Relaxed structures: C2/m AlNbO4(001) on P63/mmc WSe2(0001)

4 cells of AlNbO4(001) on 10 of WSe2(0001), with [110] along [11-20]; the film is strained by +4.4% and −0.7% in the plane and −0.9% along its normal. The learned potential PET-MAD placed the film on the substrate, for up to three pairs of terminations. DFT then relaxed up to 6 Å on each side of the interface, with the rest of the substrate held and the rest of the film rigid, and the same atoms of each slab alone.

The strained slab of C2/m AlNbO4(001) alone (24 Al, 24 Nb and 96 O atoms), relaxed in r2SCAN+rVV10:
144
Lattice="-6.5986 0 0 -1.6497 -14.2865 0 0 0 30.24" pbc="T T F"
O -4.751 -9.793 6.746
O -1.777 -7.725 6.734
O -3.598 -12.889 6.799
O -6.377 -5.484 6.778
O -6.358 -12.226 6.923
O -2.688 -4.795 6.928
O -0.987 -2.429 6.89
O -3.677 -1.075 6.916
O -1.629 -10.536 6.991
O -4.634 -3.324 6.982
O -6.148 -0.001 7.009
Al -5.194 -13.604 7.204
Al -6.329 -10.475 7.22
Al -1.401 -6.035 7.171
Al -2.811 -2.744 7.176
O -4.188 -7.187 7.251
Nb -1.887 -12.521 7.398
Nb -3.178 -8.869 7.364
Nb -5.89 -1.853 7.405
Nb -4.633 -5.376 7.455
O -6.464 -9.947 8.92
O -5.264 -13.49 8.981
O -1.295 -6.199 8.957
O -2.633 -2.765 8.96
O -2.012 -12.528 9.19
O -3.191 -9.024 9.162
O -4.66 -5.289 9.249
O -5.848 -1.863 9.203
Nb -6.709 -9.926 10.709
Nb -1.387 -6.343 10.738
Nb -2.64 -2.789 10.746
Nb -5.488 -13.508 10.754
O -6.625 -11.883 10.897
O -1.244 -8.315 10.857
O -2.541 -4.743 10.932
O -3.78 -1.173 10.917
Al -1.923 -12.5 11.033
Al -3.149 -8.94 11.007
Al -4.428 -5.347 11.045
Al -5.667 -1.791 11.03
O -3.418 -7.035 11.245
O -7.551 -14.163 11.26
O -3.729 -13.049 11.289
O -2.17 -10.594 11.257
O -4.963 -9.473 11.266
O -6.229 -5.912 11.297
O -4.677 -3.446 11.284
O -0.875 -2.332 11.275
O -5.639 -13.567 12.979
O -1.836 -12.459 12.989
O -6.877 -9.995 12.979
O -3.074 -8.888 12.989
O -1.515 -6.423 12.979
O -4.311 -5.316 12.989
O -2.752 -2.852 12.979
O -5.548 -1.744 12.989
Al -7.448 -14.122 13.199
Al -2.087 -10.55 13.199
Al -3.324 -6.978 13.199
Al -4.561 -3.407 13.199
O -3.981 -11.177 13.373
O -5.218 -7.606 13.373
O -6.455 -4.034 13.373
O -1.094 -0.463 13.373
Nb -3.891 -13.137 13.552
Nb -5.129 -9.566 13.552
Nb -6.366 -5.994 13.552
Nb -1.004 -2.422 13.552
O -7.31 -14.039 15.016
O -1.948 -10.467 15.016
O -3.186 -6.895 15.016
O -4.423 -3.324 15.016
O -4.023 -13.178 15.342
O -5.261 -9.607 15.342
O -6.498 -6.035 15.342
O -1.136 -2.464 15.342
Nb -7.447 -14.079 16.805
Nb -2.085 -10.507 16.805
Nb -3.323 -6.935 16.805
Nb -4.56 -3.364 16.805
O -1.988 -12.464 16.984
O -3.226 -8.892 16.984
O -4.463 -5.32 16.984
O -5.7 -1.749 16.984
Al -3.887 -13.1 17.159
Al -5.124 -9.529 17.159
Al -6.362 -5.957 17.159
Al -1 -2.385 17.159
O -5.696 -13.656 17.38
O -4.135 -11.183 17.367
O -6.933 -10.085 17.38
O -5.372 -7.611 17.367
O -1.572 -6.513 17.38
O -6.61 -4.04 17.367
O -2.809 -2.942 17.38
O -1.248 -0.468 17.367
O -7.596 -14.172 19.094
O -3.785 -13.049 19.093
O -2.235 -10.6 19.094
O -5.022 -9.477 19.093
O -3.472 -7.029 19.094
O -6.26 -5.906 19.093
O -4.71 -3.457 19.094
O -0.898 -2.334 19.093
Al -4.041 -11.145 19.316
Al -5.279 -7.574 19.316
Al -6.516 -4.002 19.316
Al -1.155 -0.43 19.316
O -5.929 -11.766 19.446
O -7.166 -8.195 19.446
O -1.805 -4.623 19.446
O -3.042 -1.052 19.446
Nb -5.84 -13.727 19.623
Nb -7.077 -10.155 19.623
Nb -1.715 -6.583 19.623
Nb -2.953 -3.012 19.623
O -3.92 -11.089 21.159
O -5.157 -7.518 21.159
O -6.394 -3.946 21.159
O -1.033 -0.375 21.159
O -5.933 -13.776 21.408
O -7.17 -10.205 21.408
O -1.809 -6.633 21.408
O -3.046 -3.061 21.408
Nb -4.011 -11.121 22.946
Nb -5.248 -7.549 22.946
Nb -6.485 -3.978 22.946
Nb -1.124 -0.406 22.946
Al -5.864 -13.717 23.193
Al -7.101 -10.146 23.193
Al -1.74 -6.574 23.193
Al -2.977 -3.003 23.193
O -3.914 -13.081 23.322
O -5.151 -9.509 23.322
O -6.388 -5.938 23.322
O -1.027 -2.366 23.322
O -6.033 -11.8 23.449
O -7.27 -8.229 23.449
O -1.909 -4.657 23.449
O -3.146 -1.085 23.449
O -7.654 -14.222 23.512
O -2.293 -10.651 23.512
O -3.53 -7.079 23.512
O -4.767 -3.507 23.512
